Relaxed structures from a DFT study of the reaction Mg(C5H5)2(g) + NH2* → NH(MgC5H5)* + C5H6(g) (exchange with a surface group; the two bonds swap partners) at a surface Ga atom on otherwise H-covered In0.25Ga0.75N(0001)

They can include metastable forms and reference structures, such as a clean host or a free molecule. Learned potentials proposed many of the starting structures, and made any amorphous part.

A slab (B3F9Ga36H19In12N49), relaxed in r2SCAN+rVV10 with the first 45 atoms held:
128
Lattice="11.3176 0 0 -5.6588 9.8013 0 0 0 30" pbc="T T F"
F 3.195 1.156 6
F 8.719 2.189 6
F -0.597 3.19 6
F -2.464 4.423 6
F 3.061 5.456 6
F 5.062 6.457 6
F 3.195 7.69 6
F -2.598 8.723 6
F -0.596 9.724 6
B 3.772 0 6.457
B -1.886 3.267 6.457
B 3.773 6.534 6.457
H 9.431 0 6.987
H 0.943 1.634 6.987
H 6.602 1.634 6.987
H 3.772 3.267 6.987
H 0.943 4.901 6.987
H 6.602 4.901 6.987
H -1.886 6.534 6.987
H -4.716 8.168 6.987
H 0.943 8.168 6.987
N 3.772 0 7.997
N 9.431 0 7.997
N 0.943 1.634 7.997
N 6.602 1.634 7.997
N -1.886 3.267 7.997
N 3.772 3.267 7.997
N 0.943 4.901 7.997
N 6.602 4.901 7.997
N -1.886 6.534 7.997
N 3.773 6.534 7.997
N -4.716 8.168 7.997
N 0.943 8.168 7.997
Ga 1.886 0 8.648
Ga 7.545 0 8.648
Ga -0.943 1.634 8.648
In 4.716 1.634 8.648
Ga 1.886 3.267 8.648
Ga 7.545 3.267 8.648
Ga -0.943 4.901 8.648
In 4.716 4.901 8.648
In -3.772 6.534 8.648
Ga 1.886 6.534 8.648
Ga -0.943 8.168 8.648
Ga 4.716 8.168 8.648
N 4.668 8.034 10.546
N 1.913 0.109 10.593
N -0.872 1.746 10.592
N 1.886 3.303 10.598
N 7.623 3.355 10.585
N -0.91 4.928 10.618
N 1.863 6.506 10.635
N -0.989 8.163 10.623
N 1.792 9.684 10.558
N -3.675 6.419 10.747
N 4.559 1.646 10.766
N 4.737 4.864 10.84
Ga 0.971 1.691 11.267
In 6.579 1.659 11.349
Ga -1.844 3.321 11.264
Ga 3.705 3.264 11.346
Ga 0.936 4.885 11.263
Ga 6.662 4.882 11.345
Ga -1.838 6.513 11.312
Ga 3.742 6.512 11.3
Ga 0.88 8.114 11.26
Ga -1.919 9.798 11.316
In 3.781 9.796 11.328
In -4.697 8.156 11.357
N 0.938 1.605 13.229
N 0.874 4.764 13.215
N 3.817 6.694 13.248
N 0.803 8.196 13.204
N 3.651 3.174 13.277
N 9.435 3.24 13.263
N 6.791 4.916 13.269
N -1.859 6.532 13.264
N -1.921 9.796 13.309
N 9.554 0.016 13.448
N 6.519 1.782 13.448
N -4.681 8.16 13.462
Ga 1.852 0.019 13.93
Ga -0.881 1.655 13.941
Ga 4.652 1.659 13.944
Ga 1.825 3.21 13.944
Ga -0.954 4.902 13.885
In 4.769 4.881 13.9
Ga -0.992 8.152 13.907
Ga 7.574 3.307 13.969
Ga -3.702 6.533 13.979
In 1.816 6.506 14.032
Ga 4.782 8.198 14.046
In 7.517 0.016 14.141
N -0.989 4.96 15.832
N 1.86 0.002 15.889
N -0.852 1.748 15.91
N 4.692 1.65 15.939
N 1.936 3.186 15.852
N 7.565 3.299 15.94
N -3.763 6.518 15.894
N -1.031 8.169 15.877
N 4.799 8.096 16.004
Ga 3.738 0.014 16.145
N 4.794 4.865 16.053
N 7.487 0.127 16.232
Ga -1.865 3.328 16.158
N 2 6.537 16.192
Ga 3.871 6.485 16.364
Ga 1.011 1.646 16.603
Ga 3.745 3.268 16.592
Ga -1.935 6.526 16.588
Ga -4.629 8.121 16.631
Ga 6.558 1.746 16.729
Ga 6.685 4.938 16.685
In 9.515 0.056 16.961
In 0.988 4.778 16.992
In 0.851 8.207 17.052
H -1.843 6.534 18.138
H 1.007 1.623 18.162
H 6.728 4.944 18.239
H -4.567 8.189 18.184
H 6.395 1.969 18.261
N 3.357 3.762 18.356
H 0.367 4.691 18.586
H 9.672 0.057 18.672
H 0.64 8.102 18.751
H 2.821 3.119 18.928
H 4.155 4.064 18.904

A slab (B3C10F9Ga36H29In12MgN49), relaxed in r2SCAN+rVV10 with the first 45 atoms held:
149
Lattice="11.3176 0 0 -5.6588 9.8013 0 0 0 30" pbc="T T F"
F 3.195 1.156 6
F 8.719 2.189 6
F -0.597 3.19 6
F -2.464 4.423 6
F 3.061 5.456 6
F 5.062 6.457 6
F 3.195 7.69 6
F -2.598 8.723 6
F -0.596 9.724 6
B 3.772 0 6.457
B -1.886 3.267 6.457
B 3.773 6.534 6.457
H 9.431 0 6.987
H 0.943 1.634 6.987
H 6.602 1.634 6.987
H 3.772 3.267 6.987
H 0.943 4.901 6.987
H 6.602 4.901 6.987
H -1.886 6.534 6.987
H -4.716 8.168 6.987
H 0.943 8.168 6.987
N 3.772 0 7.997
N 9.431 0 7.997
N 0.943 1.634 7.997
N 6.602 1.634 7.997
N -1.886 3.267 7.997
N 3.772 3.267 7.997
N 0.943 4.901 7.997
N 6.602 4.901 7.997
N -1.886 6.534 7.997
N 3.773 6.534 7.997
N -4.716 8.168 7.997
N 0.943 8.168 7.997
Ga 1.886 0 8.648
Ga 7.545 0 8.648
Ga -0.943 1.634 8.648
In 4.716 1.634 8.648
Ga 1.886 3.267 8.648
Ga 7.545 3.267 8.648
Ga -0.943 4.901 8.648
In 4.716 4.901 8.648
In -3.772 6.534 8.648
Ga 1.886 6.534 8.648
Ga -0.943 8.168 8.648
Ga 4.716 8.168 8.648
N 4.669 8.032 10.544
N 1.91 0.108 10.593
N -0.875 1.744 10.593
N 1.889 3.309 10.601
N 7.62 3.362 10.587
N -0.905 4.927 10.622
N 1.866 6.506 10.637
N -0.988 8.161 10.623
N 1.796 9.68 10.557
N 4.557 1.65 10.766
N 4.735 4.866 10.832
N -3.681 6.417 10.75
Ga 0.972 1.695 11.256
In 6.581 1.657 11.334
Ga -1.847 3.321 11.257
Ga 0.943 4.892 11.273
Ga -1.844 6.511 11.306
Ga 3.747 6.51 11.306
Ga 0.883 8.11 11.262
Ga -1.919 9.798 11.306
In 3.784 9.788 11.333
Ga 3.712 3.275 11.35
Ga 6.646 4.884 11.355
In -4.703 8.154 11.362
N 0.941 1.613 13.219
N 0.89 4.781 13.238
N 3.83 6.697 13.246
N 0.806 8.191 13.204
N 3.667 3.188 13.281
N 9.432 3.242 13.26
N 6.761 4.919 13.282
N -1.868 6.522 13.259
N -1.922 9.793 13.295
N 6.527 1.774 13.432
N 9.565 0.005 13.453
N -4.685 8.158 13.469
Ga 1.85 0.021 13.906
Ga -0.88 1.651 13.925
Ga 4.66 1.657 13.917
Ga 1.843 3.208 13.924
Ga 7.559 3.31 13.949
Ga -0.951 4.9 13.858
Ga -0.994 8.142 13.886
In 4.746 4.91 13.99
Ga -3.712 6.529 13.978
In 7.525 0.013 14.129
In 1.86 6.534 14.068
Ga 4.777 8.179 14.095
N 1.957 3.176 15.849
N -1.028 4.946 15.827
N -1.058 8.149 15.848
N 1.862 0.023 15.858
N 4.703 1.627 15.908
N -0.848 1.754 15.891
N 7.546 3.293 15.923
N 7.536 6.507 15.9
N 4.803 8.089 16.036
Ga 3.735 0.002 16.107
Ga -1.897 3.298 16.137
N 4.749 4.853 16.127
N 7.499 0.128 16.223
N 2.007 6.578 16.218
Ga 1.002 1.64 16.583
Ga 3.76 3.231 16.571
Ga -1.963 6.536 16.58
Ga -4.628 8.145 16.611
Ga 6.559 1.734 16.701
Ga 6.659 4.921 16.685
In 0.918 4.814 16.782
Ga 3.896 6.527 16.784
In 9.527 0.046 16.959
In 0.828 8.23 17.035
H 0.995 1.611 18.144
H -1.795 6.477 18.129
H -4.397 8.294 18.141
H 6.39 1.972 18.237
H 6.792 4.891 18.237
N 3.522 3.071 18.512
H 0.79 4.499 18.518
H 9.668 0.227 18.662
H 3.078 2.165 18.673
H 4.294 5.196 18.699
H 0.319 8.345 18.674
H 4.453 2.961 18.915
C 4.022 6.242 18.857
H 1.737 6.411 19.082
C 2.725 6.597 19.482
H 6.073 6.813 19.556
C 5.008 6.954 19.657
Mg 2.357 4.195 19.892
C 2.967 7.534 20.459
C 4.372 7.735 20.583
H 1.77 1.314 20.894
H -0.284 3.035 20.902
H 2.204 8.066 21.011
C 1.798 2.329 21.265
C 0.713 3.238 21.265
H 4.849 8.393 21.295
C 2.914 2.978 21.845
C 1.157 4.453 21.848
H 3.891 2.545 22.003
H 0.559 5.338 22.007
C 2.521 4.292 22.204
H 3.146 5.036 22.676

A slab (B3C10F9Ga36H29In12MgN49), relaxed in r2SCAN+rVV10 with the first 45 atoms held:
149
Lattice="11.3176 0 0 -5.6588 9.8013 0 0 0 30" pbc="T T F"
F 3.195 1.156 6
F 8.719 2.189 6
F -0.597 3.19 6
F -2.464 4.423 6
F 3.061 5.456 6
F 5.062 6.457 6
F 3.195 7.69 6
F -2.598 8.723 6
F -0.596 9.724 6
B 3.772 0 6.457
B -1.886 3.267 6.457
B 3.773 6.534 6.457
H 9.431 0 6.987
H 0.943 1.634 6.987
H 6.602 1.634 6.987
H 3.772 3.267 6.987
H 0.943 4.901 6.987
H 6.602 4.901 6.987
H -1.886 6.534 6.987
H -4.716 8.168 6.987
H 0.943 8.168 6.987
N 3.772 0 7.997
N 9.431 0 7.997
N 0.943 1.634 7.997
N 6.602 1.634 7.997
N -1.886 3.267 7.997
N 3.772 3.267 7.997
N 0.943 4.901 7.997
N 6.602 4.901 7.997
N -1.886 6.534 7.997
N 3.773 6.534 7.997
N -4.716 8.168 7.997
N 0.943 8.168 7.997
Ga 1.886 0 8.648
Ga 7.545 0 8.648
Ga -0.943 1.634 8.648
In 4.716 1.634 8.648
Ga 1.886 3.267 8.648
Ga 7.545 3.267 8.648
Ga -0.943 4.901 8.648
In 4.716 4.901 8.648
In -3.772 6.534 8.648
Ga 1.886 6.534 8.648
Ga -0.943 8.168 8.648
Ga 4.716 8.168 8.648
N 4.668 8.028 10.544
N 1.911 0.106 10.593
N -0.872 1.746 10.593
N 1.892 3.31 10.603
N 7.618 3.363 10.587
N -0.905 4.929 10.62
N 1.867 6.504 10.635
N -0.989 8.161 10.623
N 1.794 9.679 10.557
N 4.553 1.652 10.767
N 4.736 4.867 10.83
N -3.682 6.414 10.751
Ga 0.977 1.696 11.255
In 6.579 1.657 11.329
Ga -1.848 3.324 11.252
Ga 0.943 4.892 11.272
Ga -1.845 6.511 11.307
Ga 3.746 6.505 11.31
Ga 0.883 8.106 11.261
Ga -1.919 9.798 11.307
In 3.786 9.788 11.325
Ga 3.716 3.281 11.356
Ga 6.641 4.885 11.36
In -4.704 8.152 11.361
N 0.951 1.614 13.222
N 0.888 4.778 13.234
N 3.824 6.69 13.249
N 0.806 8.182 13.203
N 3.678 3.201 13.289
N 9.432 3.247 13.252
N 6.754 4.919 13.29
N -1.868 6.523 13.262
N -1.921 9.794 13.298
N 9.568 0.008 13.443
N 6.523 1.771 13.426
N -4.687 8.154 13.467
Ga 1.851 0.011 13.902
Ga -0.879 1.658 13.902
Ga 4.66 1.66 13.921
Ga 1.852 3.218 13.923
Ga 7.558 3.305 13.941
Ga -0.95 4.902 13.861
Ga -0.991 8.142 13.887
In 4.747 4.922 14.032
Ga -3.712 6.527 13.983
In 7.525 0.011 14.111
In 1.856 6.524 14.077
Ga 4.771 8.175 14.089
N 1.977 3.189 15.85
N -1.024 4.95 15.83
N 1.862 0.006 15.864
N 4.704 1.625 15.915
N -0.836 1.769 15.866
N 7.55 3.278 15.905
N 7.537 6.507 15.907
N -1.054 8.151 15.852
N 4.782 8.077 16.019
Ga 3.737 0 16.109
Ga -1.896 3.307 16.13
N 7.503 0.118 16.202
N 4.757 4.866 16.182
N 1.987 6.55 16.224
Ga 1.015 1.647 16.502
Ga 3.778 3.227 16.599
Ga -1.961 6.537 16.584
Ga -4.659 8.126 16.609
Ga 6.571 1.724 16.695
Ga 6.679 4.907 16.706
In 0.915 4.806 16.832
Ga 3.867 6.516 16.847
In 9.533 0.058 16.906
In 0.834 8.22 17.022
H 0.982 1.581 18.078
H -1.775 6.502 18.132
H 6.411 1.936 18.233
H 6.948 4.816 18.229
H -4.504 8.255 18.156
N 3.582 3.042 18.529
H 0.677 4.247 18.499
H 9.709 0.324 18.602
H 0.445 8.341 18.692
H 4.245 2.321 18.815
C 3.851 6.83 18.885
H 3.872 7.928 18.853
H 3.972 3.885 18.961
H 6.029 6.509 19.412
H 1.651 6.596 19.421
Mg 1.769 2.702 19.508
C 2.675 6.318 19.618
C 4.998 6.285 19.632
H -5.081 9.722 20.164
H -0.985 2.046 20.643
C 4.543 5.503 20.649
C 0.877 0.823 20.677
C 3.1 5.54 20.651
C 0.056 1.95 20.916
H 3.004 0.418 21.202
C 2.159 1.091 21.211
H 5.156 4.968 21.362
H 2.467 5.066 21.385
C 0.832 2.919 21.609
C 2.133 2.383 21.793
H 0.473 3.872 21.971
H 2.953 2.862 22.307

A slab (B3C10F9Ga36H29In12MgN49), relaxed in r2SCAN+rVV10 with the first 45 atoms held:
149
Lattice="11.3176 0 0 -5.6588 9.8013 0 0 0 30" pbc="T T F"
F 3.195 1.156 6
F 8.719 2.189 6
F -0.597 3.19 6
F -2.464 4.423 6
F 3.061 5.456 6
F 5.062 6.457 6
F 3.195 7.69 6
F -2.598 8.723 6
F -0.596 9.724 6
B 3.772 0 6.457
B -1.886 3.267 6.457
B 3.773 6.534 6.457
H 9.431 0 6.987
H 0.943 1.634 6.987
H 6.602 1.634 6.987
H 3.772 3.267 6.987
H 0.943 4.901 6.987
H 6.602 4.901 6.987
H -1.886 6.534 6.987
H -4.716 8.168 6.987
H 0.943 8.168 6.987
N 3.772 0 7.997
N 9.431 0 7.997
N 0.943 1.634 7.997
N 6.602 1.634 7.997
N -1.886 3.267 7.997
N 3.772 3.267 7.997
N 0.943 4.901 7.997
N 6.602 4.901 7.997
N -1.886 6.534 7.997
N 3.773 6.534 7.997
N -4.716 8.168 7.997
N 0.943 8.168 7.997
Ga 1.886 0 8.648
Ga 7.545 0 8.648
Ga -0.943 1.634 8.648
In 4.716 1.634 8.648
Ga 1.886 3.267 8.648
Ga 7.545 3.267 8.648
Ga -0.943 4.901 8.648
In 4.716 4.901 8.648
In -3.772 6.534 8.648
Ga 1.886 6.534 8.648
Ga -0.943 8.168 8.648
Ga 4.716 8.168 8.648
N 4.671 8.03 10.544
N 1.909 0.106 10.594
N -0.869 1.747 10.592
N 1.891 3.308 10.6
N 7.619 3.363 10.587
N -0.905 4.93 10.621
N 1.865 6.502 10.634
N -0.99 8.161 10.622
N 1.796 9.678 10.558
N -3.683 6.416 10.75
N 4.553 1.652 10.768
N 4.734 4.867 10.832
Ga 0.979 1.697 11.262
In 6.579 1.657 11.328
Ga -1.844 3.322 11.251
Ga 0.944 4.888 11.276
Ga -1.847 6.512 11.306
Ga 3.743 6.51 11.306
Ga 0.882 8.103 11.258
Ga -1.921 9.796 11.307
In 3.79 9.79 11.324
Ga 3.709 3.279 11.355
Ga 6.642 4.887 11.355
In -4.702 8.153 11.367
N 0.954 1.617 13.228
N 9.437 3.243 13.248
N 0.89 4.769 13.236
N 3.818 6.698 13.243
N 0.802 8.173 13.198
N 3.667 3.197 13.288
N 6.755 4.921 13.286
N -1.874 6.526 13.26
N -1.923 9.792 13.298
N 9.578 0.011 13.442
N 6.525 1.771 13.43
N -4.683 8.153 13.475
Ga 1.847 0.017 13.917
Ga -0.868 1.658 13.918
Ga 4.653 1.659 13.908
Ga 7.57 3.309 13.922
Ga -0.95 4.906 13.857
Ga -0.994 8.142 13.887
Ga 1.849 3.213 13.958
In 4.737 4.922 13.998
Ga -3.713 6.526 13.987
In 1.85 6.514 14.081
Ga 4.772 8.175 14.09
In 1.875 9.798 14.087
N -1.029 4.962 15.807
N 1.86 0.01 15.872
N 4.698 1.628 15.901
N -0.822 1.774 15.882
N 1.982 3.187 15.89
N 7.561 3.292 15.893
N 7.528 6.497 15.925
N -1.056 8.151 15.854
N 4.785 8.084 16.019
Ga -1.874 3.315 16.129
N 4.754 4.875 16.144
Ga -1.927 9.8 16.11
N 7.505 0.111 16.181
N 1.987 6.541 16.215
Ga 1.026 1.647 16.612
Ga 6.569 1.72 16.58
Ga 3.791 3.239 16.607
Ga 6.653 4.901 16.643
Ga -1.955 6.529 16.582
Ga -4.659 8.139 16.616
Ga 3.863 6.52 16.822
In 9.537 0.069 16.903
In 0.9 4.801 16.883
In 0.84 8.208 17.012
H 6.441 1.945 18.127
H -1.815 6.496 18.134
H 1.029 1.575 18.167
H 6.769 4.683 18.228
H -4.495 8.257 18.16
H 0.472 4.422 18.507
H 9.648 0.292 18.61
N 3.92 3.169 18.551
H 0.486 8.337 18.691
H 3.756 7.915 18.8
H 3.422 2.35 18.898
H 3.392 3.953 18.948
C 3.832 6.819 18.86
H 1.65 6.374 19.321
Mg 5.818 3.227 19.487
H 6.005 6.788 19.505
C 2.686 6.237 19.586
C 4.997 6.448 19.687
H 7.447 0.529 19.994
H 8.805 2.826 20.287
C 7.109 1.4 20.535
C 7.815 2.616 20.671
C 3.135 5.576 20.687
C 4.569 5.721 20.758
C 5.874 1.528 21.205
H 5.118 0.762 21.295
C 7.02 3.501 21.445
H 2.521 5.056 21.41
H 5.184 5.381 21.574
C 5.817 2.824 21.779
H 7.309 4.493 21.762
H 5.016 3.206 22.394

A slab (B3C5F9Ga36H23In12MgN49), relaxed in r2SCAN+rVV10 with the first 45 atoms held:
138
Lattice="11.3176 0 0 -5.6588 9.8013 0 0 0 30" pbc="T T F"
F 3.195 1.156 6
F 8.719 2.189 6
F -0.597 3.19 6
F -2.464 4.423 6
F 3.061 5.456 6
F 5.062 6.457 6
F 3.195 7.69 6
F -2.598 8.723 6
F -0.596 9.724 6
B 3.772 0 6.457
B -1.886 3.267 6.457
B 3.773 6.534 6.457
H 9.431 0 6.987
H 0.943 1.634 6.987
H 6.602 1.634 6.987
H 3.772 3.267 6.987
H 0.943 4.901 6.987
H 6.602 4.901 6.987
H -1.886 6.534 6.987
H -4.716 8.168 6.987
H 0.943 8.168 6.987
N 3.772 0 7.997
N 9.431 0 7.997
N 0.943 1.634 7.997
N 6.602 1.634 7.997
N -1.886 3.267 7.997
N 3.772 3.267 7.997
N 0.943 4.901 7.997
N 6.602 4.901 7.997
N -1.886 6.534 7.997
N 3.773 6.534 7.997
N -4.716 8.168 7.997
N 0.943 8.168 7.997
Ga 1.886 0 8.648
Ga 7.545 0 8.648
Ga -0.943 1.634 8.648
In 4.716 1.634 8.648
Ga 1.886 3.267 8.648
Ga 7.545 3.267 8.648
Ga -0.943 4.901 8.648
In 4.716 4.901 8.648
In -3.772 6.534 8.648
Ga 1.886 6.534 8.648
Ga -0.943 8.168 8.648
Ga 4.716 8.168 8.648
N 1.905 0.109 10.586
N -0.875 1.749 10.595
N 1.884 3.306 10.597
N 7.628 3.381 10.579
N -0.907 4.939 10.626
N 4.675 8.022 10.551
N -0.991 8.158 10.616
N 1.797 9.666 10.552
N 1.867 6.507 10.651
N 4.556 1.648 10.762
N 4.739 4.864 10.831
N -3.674 6.421 10.758
Ga 0.975 1.691 11.266
In 6.595 1.662 11.288
Ga -1.842 3.333 11.257
Ga 3.706 3.274 11.337
Ga 0.939 4.886 11.27
Ga -1.84 6.524 11.337
Ga 3.752 6.499 11.317
Ga 0.864 8.112 11.273
Ga -1.925 9.787 11.296
In 3.786 9.787 11.316
Ga 6.646 4.892 11.359
In -4.692 8.159 11.371
N 0.944 1.604 13.233
N 0.882 4.763 13.234
N 0.764 8.2 13.225
N 3.655 3.172 13.26
N -1.875 3.26 13.259
N 6.754 4.923 13.296
N -1.862 6.548 13.304
N 3.839 6.657 13.281
N -1.935 9.783 13.254
N 6.569 1.777 13.365
N 3.909 9.797 13.435
N -4.671 8.16 13.479
Ga 4.682 1.614 13.833
Ga -0.888 1.653 13.901
Ga 1.844 3.201 13.934
Ga 7.571 3.307 13.931
Ga -0.948 4.919 13.885
Ga 1.887 0.018 13.953
In 4.752 4.831 14.005
Ga -3.711 6.53 14.005
In 1.818 6.527 14.011
Ga -1.032 8.206 13.993
In 7.522 0.017 14.102
Ga 4.794 8.183 14.051
N 4.815 1.623 15.709
N 1.85 0.024 15.886
N -0.899 1.751 15.867
N 1.946 3.162 15.874
N 7.557 3.32 15.904
N -1 4.976 15.86
N 7.526 6.504 15.931
N 4.798 8.058 16.014
N -1.116 8.257 15.971
Ga -1.892 3.335 16.131
N 7.508 0.112 16.195
N 4.708 4.763 16.243
N 1.981 6.556 16.176
Ga 3.847 6.461 16.389
Ga 3.714 0.199 16.504
Ga 0.946 1.626 16.503
Ga 6.567 1.742 16.612
Ga 3.754 2.986 16.585
Ga -1.96 6.577 16.626
Ga -4.623 8.147 16.62
Ga 6.674 4.91 16.74
In 9.502 0.035 16.934
In 0.935 4.802 16.887
In 0.814 8.237 17.03
N 3.511 1.549 18.022
H 0.686 1.623 18.086
H 6.397 1.963 18.154
H -1.83 6.482 18.177
H -4.539 8.273 18.181
H 6.811 4.897 18.286
H 4.409 1.549 18.513
H 9.727 0.075 18.64
H 0.874 4.549 18.595
H 0.718 8.116 18.745
Mg 2.063 1.386 19.41
H -0.52 1.125 20.952
C 0.544 1.17 21.135
H -4.507 8.826 21.07
C 1.427 0.062 21.192
C 1.301 2.347 21.37
H 0.912 3.354 21.409
C 2.729 0.553 21.471
C 2.651 1.963 21.582
H -2.039 9.756 21.592
H 3.471 2.629 21.807
